Relaxed point defects in HfNi6Si4 (R-3m)

Each is one defect in a periodic cell, named by the atoms that it adds and removes. Nearby atoms may have rearranged, and its site needn't be the most stable one. Unless it was free, the lattice is the bulk crystal's, which may come from another functional.

One Ni vacancy (Hf6Ni35Si24, net moment 5.1 μB), relaxed in r2SCAN:
65
Lattice="-2.4437 -7.0544 6.2522 -7.3311 1.4109 6.2522 -7.3311 -1.4109 -6.2522" pbc="T T T"
Si -7.345 -1.402 -3.702
Si -7.336 -4.23 -2.557
Ni -10.983 -2.146 -1.9
Ni -8.566 -2.14 -1.857
Ni -6.093 -2.096 -1.886
Ni -9.769 -4.233 -1.823
Si -9.646 -5.725 0.041
Hf -12.168 -4.259 0.012
Hf -7.318 -4.199 -0.006
Si -9.787 -2.799 0.049
Si -4.881 -2.792 0.028
Si -12.201 -1.437 -0.018
Si -7.341 -1.392 -0.018
Si -2.466 -1.423 -0.03
Ni -10.912 -6.397 1.858
Ni -6.169 -6.297 1.88
Ni -9.694 -4.278 1.851
Ni -4.893 -4.244 1.859
Ni -13.42 -2.115 1.871
Ni -11.009 -2.096 1.906
Ni -8.545 -2.093 1.887
Ni -6.123 -2.1 1.88
Ni -3.651 -2.108 1.892
Ni -1.234 -2.109 1.863
Ni -12.293 0.021 1.873
Ni -7.333 -0.011 1.891
Ni -2.452 -0.018 1.876
Si -7.358 -4.234 2.549
Si -4.892 0.028 2.549
Si -12.179 -4.254 2.561
Si -9.807 0.023 2.56
Si -7.455 -6.989 3.637
Si -12.189 -7.04 3.701
Si -9.769 -2.86 3.702
Si -4.884 -2.838 3.708
Ni -15.862 -4.955 4.323
Ni -6.097 -4.967 4.345
Ni -14.638 -7.041 4.422
Ni -9.807 -7.037 4.394
Ni -4.871 -7.041 4.394
Ni -13.447 -4.958 4.394
Ni -10.973 -4.924 4.39
Ni -8.563 -4.938 4.416
Ni -3.672 -4.947 4.424
Ni -12.238 -2.8 4.386
Ni -7.305 -2.809 4.383
Ni -11.014 -0.716 4.372
Ni -8.542 -0.728 4.382
Ni -6.121 -0.705 4.383
Hf -7.339 -7.041 6.23
Si -12.228 -4.24 6.234
Si -7.296 -4.223 6.229
Hf -7.34 1.374 6.249
Hf -12.266 -7.035 6.263
Si -14.76 -5.578 6.335
Si -9.805 -5.649 6.293
Si -4.897 -5.643 6.294
Hf -9.776 -2.824 6.262
Si -7.318 -1.438 6.283
Ni -11.037 -4.941 8.146
Ni -8.549 -4.923 8.105
Ni -6.116 -4.925 8.143
Ni -7.327 -2.84 8.136
Si -9.8 -2.818 8.817
Si -9.761 -5.63 9.951
